Relaxed surfaces of InScS3 (I41/amd)

Miller indices refer to the conventional cell with roughly a = 7.5 Å, c = 31.9 Å. A slab's termination, or an adsorbate's site, needn't be the most stable one. Unless it was free, the lattice is the bulk crystal's, which may come from another functional.

A (001) slab (8 In, 24 S and 8 Sc atoms), relaxed in r2SCAN+rVV10:
40
Lattice="7.5219 0 0 0 7.5219 0 0 0 28.2327" pbc="T T F"
S 0 3.984 7.127
S 0 7.299 7.127
S 3.761 3.908 7.491
S 3.761 7.375 7.491
Sc 1.919 5.641 7.619
Sc 5.603 5.641 7.619
In 0 1.88 8.379
In 3.761 0.075 10.041
In 3.761 3.686 10.041
S 1.865 1.88 10.098
S 5.657 1.88 10.098
S 1.955 5.641 10.108
S 5.567 5.641 10.108
In 0 5.641 11.605
S 3.761 0.106 12.621
S 3.761 3.655 12.621
Sc 2.019 1.88 12.733
Sc 5.503 1.88 12.733
S 0 0.167 12.915
S 0 3.594 12.915
S 1.713 1.88 15.318
S 5.809 1.88 15.318
Sc 0 3.899 15.5
Sc 0 7.383 15.5
S 1.774 5.641 15.612
S 5.748 5.641 15.612
In 3.761 1.88 16.628
S 0 0.016 18.135
S 0 3.745 18.135
S 3.761 3.835 18.125
S 3.761 7.448 18.125
In 1.805 5.641 18.191
In 5.717 5.641 18.191
In 0 1.88 19.854
Sc 3.761 3.799 20.614
Sc 3.761 7.484 20.614
S 2.027 5.641 20.742
S 5.495 5.641 20.742
S 2.103 1.88 21.106
S 5.419 1.88 21.106

A (110) slab (16 In, 48 S and 16 Sc atoms), relaxed in r2SCAN+rVV10:
80
Lattice="10.6376 0 0 -5.3188 15.7931 0 0 0 25.8028" pbc="T T F"
S 0.202 15.603 7.21
S 10.205 0.101 7.441
S 2.424 2.424 7.378
S 0.239 5.196 7.516
S 4.961 5.414 7.526
S 8.027 2.963 7.705
In 7.751 0.497 7.759
Sc -0.116 2.671 7.82
Sc 2.7 4.812 7.844
In 4.169 1.23 8.648
Sc 5.352 5.446 9.871
S 5.231 8.014 9.934
In 5.317 15.6 9.94
In -0.03 5.346 10.026
S -0.148 12.97 9.97
S -2.518 10.589 10.063
S -2.712 15.63 10.144
S 5.365 2.803 10.227
Sc 7.951 2.826 10.215
S 8.039 0.158 10.289
S -0.124 2.705 10.274
S 2.696 5.425 10.255
S 0.158 7.919 10.294
S 5.49 13.123 10.317
S 7.944 5.367 10.38
S 2.485 10.533 10.432
In 2.787 8.011 10.563
Sc -0.023 10.519 10.606
Sc -2.642 13.035 10.584
In 1.268 14.276 11.435
In 6.619 9.279 11.505
S -0.005 0.024 12.685
S 5.215 0.117 12.711
S 5.351 5.301 12.67
In 2.576 0.102 12.837
S 2.674 2.647 12.773
S 7.814 2.77 12.821
S -0.12 5.372 12.78
Sc 5.254 13.227 12.83
Sc 5.203 2.741 12.853
Sc 2.544 10.638 12.95
Sc 7.914 5.33 12.973
In -0.083 7.999 12.966
S 0.015 10.544 13.03
S 5.154 10.666 12.982
S -2.78 13.269 13.023
S -2.664 7.921 13.118
S 2.555 8.014 13.091
S 2.692 13.198 13.132
In 9.279 1.383 14.298
In 3.928 6.379 14.368
In 5.447 0.114 15.239
Sc 2.637 2.622 15.197
Sc 0.017 5.138 15.219
S 5.144 2.636 15.371
S 5.285 13.263 15.423
S 2.817 0.022 15.509
S 8.149 5.227 15.486
S 5.38 8.054 15.514
S -2.783 10.601 15.529
S 0.037 13.321 15.548
S 2.706 10.7 15.576
Sc 5.292 10.723 15.588
S 0.141 2.692 15.74
S -0.052 7.733 15.659
S 2.511 5.074 15.833
In -2.689 13.242 15.777
S 7.89 0.118 15.869
In 7.977 7.704 15.862
Sc 2.692 13.343 15.932
In 1.509 9.126 17.155
In 5.091 8.394 18.044
Sc -2.775 10.568 17.982
Sc 0.041 12.708 17.959
S 5.367 10.86 18.098
S -2.421 13.093 18.287
S 2.301 13.31 18.277
S 7.545 7.997 18.361
S -0.236 10.321 18.424
S 2.861 7.707 18.593

A (112) slab (24 In, 72 S and 24 Sc atoms), relaxed in r2SCAN+rVV10 with the first 54 atoms held:
120
Lattice="10.6376 0 0 0 16.6647 0 0 0 30.1293" pbc="T T F"
S 8.049 3.394 11.665
S 7.908 11.727 11.665
S 2.527 3.168 11.802
S 2.792 11.5 11.802
In 7.978 5.786 12.544
S 10.597 5.753 12.491
S 5.359 14.085 12.491
In 7.978 14.118 12.544
S 5.359 5.819 12.598
S 10.597 14.151 12.598
S 2.527 0.072 13.286
S 2.792 8.404 13.286
S 7.908 8.178 13.424
S 8.049 16.51 13.424
Sc 5.425 8.247 13.485
Sc 10.532 16.579 13.485
S 0.133 2.404 14.071
S 5.186 10.736 14.071
Sc 2.765 2.409 14.325
S 5.248 2.501 14.318
In 1.33 6.73 14.265
Sc 2.554 10.741 14.325
S 0.07 10.833 14.318
In 3.989 15.062 14.265
S 7.938 4.996 15.042
S 8.019 13.328 15.042
S 2.7 4.879 15.088
In 5.319 4.937 15.065
S 2.619 13.211 15.088
In 0 13.27 15.065
S 5.389 7.374 15.811
Sc 7.872 7.466 15.804
S 10.567 15.706 15.811
Sc 8.084 15.798 15.804
In 9.308 3.144 15.864
In 6.649 11.477 15.864
S 10.505 7.471 16.058
S 5.451 15.803 16.058
Sc 5.213 1.628 16.644
Sc 0.106 9.96 16.644
S 2.73 1.697 16.705
S 2.589 10.029 16.705
S 7.846 1.47 16.843
S 8.111 9.802 16.843
S 5.278 4.056 17.531
S 0.04 12.388 17.531
S 0.04 4.121 17.639
In 2.659 4.088 17.585
In 2.659 12.421 17.585
S 5.278 12.454 17.639
S 8.111 6.707 18.327
S 7.846 15.039 18.327
S 2.589 6.48 18.465
S 2.73 14.812 18.465
S 0.182 15.936 7.008
S 4.904 15.99 7.295
In 2.455 16.242 7.738
S 7.826 1.809 8.134
S 8.22 10.117 8.287
S 2.415 9.953 8.375
Sc 5.278 1.59 8.566
S 2.759 1.909 8.556
Sc 0.094 10.271 8.666
In 9.469 0.101 8.866
S 5.465 4.153 8.87
S 10.499 12.683 8.901
S 10.481 4.187 9.188
S 5.461 12.555 9.211
Sc 7.948 4.002 9.342
Sc 7.958 12.425 9.297
S 2.637 6.708 9.722
In 5.361 15.047 9.681
S 7.975 14.936 9.891
S 8.166 6.677 10.01
S 2.729 15.046 10.019
In 0.152 6.519 10.114
Sc 2.753 9.118 10.583
In 7.953 9.128 10.596
In 3.989 4.875 10.686
S 5.267 0.687 10.815
Sc 2.747 0.857 10.808
S 0.037 9.065 10.821
In 1.312 13.184 10.771
S 0.098 0.785 10.938
S 5.376 9.179 10.993
Sc 10.559 3.257 11.531
Sc 5.325 11.696 11.572
Sc 0.006 6.511 18.557
Sc 5.24 14.949 18.599
S 0.058 9.028 19.137
S 5.417 0.757 19.192
Sc 8.065 0.685 19.321
S 10.586 0.855 19.314
S 5.356 9.142 19.309
In 6.631 5.022 19.358
In 9.308 13.332 19.443
In 2.634 9.078 19.533
Sc 8.072 9.089 19.546
In 5.471 11.688 20.016
S 8.048 3.161 20.11
S 2.848 11.53 20.12
S 2.656 3.271 20.238
In 0.042 3.16 20.448
S 7.956 11.498 20.407
Sc 2.639 5.782 20.832
Sc 2.629 14.204 20.788
S 0.143 5.652 20.918
S 5.162 14.02 20.941
S 5.18 5.524 21.228
In 4.15 1.441 21.263
S 0.146 14.054 21.259
Sc 5.413 7.936 21.463
S 8.077 16.297 21.574
Sc 10.597 16.616 21.563
S 2.901 8.09 21.842
S 7.734 8.253 21.754
S 2.507 16.397 21.995
In 7.774 1.965 22.391
S 10.223 2.216 22.834
S 5.501 2.271 23.122

A (001) slab (16 In, 48 S and 16 Sc atoms), relaxed in r2SCAN+rVV10 with the first 40 atoms held:
80
Lattice="7.5219 0 0 0 7.5219 0 0 0 44.0259" pbc="T T F"
S 1.693 1.88 15.347
S 5.829 1.88 15.347
Sc 0 3.911 15.432
Sc 0 7.372 15.432
S 1.781 5.641 15.517
S 5.741 5.641 15.517
In 3.761 1.88 16.621
S 0 3.818 18.016
S 0 7.465 18.016
S 3.761 3.818 18.113
In 1.88 5.641 18.065
In 5.641 5.641 18.065
S 3.761 7.465 18.113
In 0 1.88 19.509
S 1.98 5.641 20.612
S 5.542 5.641 20.612
Sc 3.761 3.911 20.697
Sc 3.761 7.372 20.697
S 2.068 1.88 20.783
S 5.454 1.88 20.783
S 3.761 0.188 23.243
S 3.761 3.573 23.243
Sc 1.731 1.88 23.329
Sc 5.791 1.88 23.329
S 0 0.1 23.414
S 0 3.661 23.414
In 3.761 5.641 24.517
S 1.823 1.88 25.913
S 5.699 1.88 25.913
In 0 0 25.961
In 0 3.761 25.961
S 1.823 5.641 26.009
S 5.699 5.641 26.009
In 3.761 1.88 27.405
S 0 3.861 28.508
S 0 7.422 28.508
Sc 1.731 5.641 28.594
Sc 5.791 5.641 28.594
S 3.761 3.949 28.679
S 3.761 7.334 28.679
S 0 3.982 7.131
S 0 7.301 7.131
S 3.761 3.908 7.484
S 3.761 7.375 7.484
Sc 1.919 5.641 7.612
Sc 5.603 5.641 7.612
In 0 1.88 8.387
In 3.761 0.08 10.036
In 3.761 3.681 10.036
S 1.869 1.88 10.102
S 5.653 1.88 10.102
S 1.964 5.641 10.101
S 5.558 5.641 10.101
In 0 5.641 11.578
S 3.761 0.106 12.623
S 3.761 3.655 12.623
Sc 2.025 1.88 12.748
Sc 5.497 1.88 12.748
S 0 0.179 12.867
S 0 3.582 12.867
S 2.06 5.641 31.158
S 5.462 5.641 31.158
Sc 3.761 0.144 31.278
Sc 3.761 3.617 31.278
S 1.986 1.88 31.402
S 5.536 1.88 31.402
In 0 5.641 32.447
S 0 0.083 33.925
S 0 3.678 33.925
S 3.761 3.773 33.924
S 3.761 7.51 33.924
In 1.961 1.88 33.99
In 5.561 1.88 33.99
In 3.761 5.641 35.639
Sc 0 0.038 36.414
Sc 0 3.723 36.414
S 1.734 1.88 36.542
S 5.788 1.88 36.542
S 1.659 5.641 36.895
S 5.863 5.641 36.895
